Relaxed crystal structures

ScMgCuP2 (P3m1), relaxed in r2SCAN:
{"group": "P3m1", "cell": {"a": 3.905, "c": 6.66}, "sites": [["Sc", "1a", 0, 0, 0], ["Mg", "1b", "1/3", "2/3", 0.3965], ["Cu", "1c", "2/3", "1/3", 0.7], ["P", "1b", "1/3", "2/3", 0.7737], ["P", "1c", "2/3", "1/3", 0.2308]]}

LiScMgSb2 (P3m1), relaxed in r2SCAN:
{"group": "P3m1", "cell": {"a": 4.439, "c": 7.202}, "sites": [["Sc", "1a", 0, 0, 0], ["Mg", "1b", "1/3", "2/3", 0.3947], ["Li", "1c", "2/3", "1/3", 0.6532], ["Sb", "1b", "1/3", "2/3", 0.7886], ["Sb", "1c", "2/3", "1/3", 0.2362]]}

MgAgAlSb2 (P-4m2), relaxed in r2SCAN:
{"group": "P-4m2", "cell": {"a": 4.389, "c": 6.77}, "sites": [["Al", "1a", 0, 0, 0], ["Ag", "1c", 0.5, 0.5, 0.5], ["Mg", "1d", 0, 0, 0.5], ["Sb", "2g", 0, 0.5, 0.2301]]}

MgAgAlSb2 (P3m1), relaxed in r2SCAN:
{"group": "P3m1", "cell": {"a": 4.401, "c": 7.357}, "sites": [["Mg", "1a", 0, 0, 0], ["Al", "1b", "1/3", "2/3", 0.4429], ["Ag", "1c", "2/3", "1/3", 0.6524], ["Sb", "1b", "1/3", "2/3", 0.8192], ["Sb", "1c", "2/3", "1/3", 0.2748]]}

LiYMgSb2 (P3m1), relaxed in r2SCAN:
{"group": "P3m1", "cell": {"a": 4.544, "c": 7.41}, "sites": [["Y", "1a", 0, 0, 0], ["Mg", "1b", "1/3", "2/3", 0.3943], ["Li", "1c", "2/3", "1/3", 0.6504], ["Sb", "1b", "1/3", "2/3", 0.7756], ["Sb", "1c", "2/3", "1/3", 0.2494]]}

Mg3SbN (Pm-3m), relaxed in r2SCAN:
{"group": "Pm-3m", "cell": {"a": 4.343}, "sites": [["Sb", "1a", 0, 0, 0], ["N", "1b", 0.5, 0.5, 0.5], ["Mg", "3c", 0, 0.5, 0.5]]}

ScMg2CSb (P4/mmm), relaxed in LAK:
{"group": "P4/mmm", "cell": {"a": 4.397, "c": 4.621}, "sites": [["Sb", "1a", 0, 0, 0], ["C", "1d", 0.5, 0.5, 0.5], ["Sc", "1c", 0.5, 0.5, 0], ["Mg", "2e", 0, 0.5, 0.5]]}

CaMg2SbN (P4/mmm), relaxed in LAK:
{"group": "P4/mmm", "cell": {"a": 4.404, "c": 4.838}, "sites": [["Sb", "1a", 0, 0, 0], ["N", "1d", 0.5, 0.5, 0.5], ["Ca", "1c", 0.5, 0.5, 0], ["Mg", "2e", 0, 0.5, 0.5]]}
